Relaxed surfaces of LaPt (Cmcm)

Miller indices refer to the conventional cell with roughly a = 4.0 Å, b = 11.0 Å, c = 4.6 Å. A slab's termination, or an adsorbate's site, needn't be the most stable one. Unless it was free, the lattice is the bulk crystal's, which may come from another functional.

A (010) slab (6 La and 6 Pt atoms), relaxed in r2SCAN:
12
Lattice="3.9876 0 0 0 4.5411 0 0 0 29.8382" pbc="T T F"
La 0 1.135 7.865
Pt 1.994 3.406 8.378
Pt 1.994 1.135 10.325
La 0 3.406 10.839
La 1.994 1.135 13.407
Pt 0 3.406 13.9
Pt 0 1.135 15.938
La 1.994 3.406 16.431
La 0 1.135 18.999
Pt 1.994 3.406 19.513
Pt 1.994 1.135 21.461
La 0 3.406 21.973

A (010) slab (6 La and 6 Pt atoms), relaxed in r2SCAN:
12
Lattice="3.9876 0 0 0 4.5411 0 0 0 30.3512" pbc="T T F"
Pt 0 1.135 8.022
La 1.994 3.406 8.264
La 0 1.135 10.862
Pt 1.994 3.406 11.285
Pt 1.994 1.135 13.417
La 0 3.406 13.882
La 1.994 1.135 16.469
Pt 0 3.406 16.934
Pt 0 1.135 19.066
La 1.994 3.406 19.49
La 0 1.135 22.087
Pt 1.994 3.406 22.33

A (111) slab (10 La and 10 Pt atoms), relaxed in r2SCAN:
20
Lattice="5.9332 0 0 -1.34 5.8929 0 0 0 28.1319" pbc="T T F"
La 1.37 2.952 7.978
Pt 0.235 5.792 8.077
La 4.441 0.498 8.654
Pt 4.209 3.512 8.713
Pt 0.295 2.279 10.635
La 0.06 5.328 10.894
La 3.142 2.951 11.446
Pt 4.293 0.119 11.623
La 0.073 1.855 13.701
Pt -1.054 4.696 13.658
La 1.84 5.326 14.43
Pt 2.967 2.485 14.474
Pt 4.894 1.168 16.509
La 4.705 4.23 16.686
La 1.853 1.853 17.237
Pt 1.619 4.902 17.497
Pt 3.637 3.669 19.419
La 4.746 0.79 19.477
Pt 1.678 1.389 20.055
La 0.543 4.228 20.154

A (101) slab (14 La and 14 Pt atoms), relaxed in r2SCAN:
28
Lattice="6.0434 0 0 0 11.1764 0 0 0 24.629" pbc="T T F"
La 3.203 1.485 7.906
La 0.181 4.103 7.906
Pt 0.191 1.195 8.098
Pt 3.213 4.394 8.098
La 2.279 7.092 9.29
La 5.301 9.672 9.29
Pt 5.304 6.647 9.363
Pt 2.282 10.118 9.363
Pt 3.907 1.014 10.752
Pt 0.886 4.574 10.752
La 0.888 1.516 10.887
La 3.91 4.072 10.887
Pt 2.559 6.608 12.315
La 5.581 7.139 12.315
La 2.559 9.626 12.315
Pt 5.581 10.156 12.315
La 4.23 1.516 13.742
La 1.209 4.072 13.742
Pt 1.211 1.014 13.877
Pt 4.233 4.574 13.877
Pt 5.858 6.647 15.266
La 2.839 7.092 15.339
La 5.861 9.672 15.339
Pt 2.836 10.118 15.266
Pt 4.927 1.195 16.531
Pt 1.906 4.394 16.531
La 1.915 1.485 16.723
La 4.937 4.103 16.723

A (112) slab (14 La and 14 Pt atoms), relaxed in r2SCAN:
28
Lattice="5.9332 0 0 -2.6799 8.7774 0 0 0 28.8844" pbc="T T F"
Pt -0.847 8.037 8.166
La 4.643 0.067 8.49
La 0.069 5.426 8.848
Pt 2.925 6.243 9.427
Pt 0.113 2.54 9.841
La 3.087 3.375 10.3
La -1.232 8.611 10.894
Pt 4.276 0.727 11.348
Pt -1.02 5.649 11.638
La 1.816 6.559 12.189
La 0.062 3.06 12.773
Pt 2.974 3.904 13.245
Pt 0.284 0.153 13.697
La 3.174 1.02 14.229
La -1.26 6.272 14.656
Pt 1.629 7.139 15.188
Pt 4.872 3.388 15.639
La 1.851 4.233 16.111
La 0.098 0.733 16.695
Pt 2.934 1.644 17.247
Pt 3.571 6.565 17.536
La 0.465 7.458 17.991
La -1.174 3.917 18.584
Pt 1.8 4.752 19.044
Pt 4.922 1.049 19.458
La 1.844 1.867 20.036
La 3.203 7.226 20.394
Pt 0.081 8.032 20.719
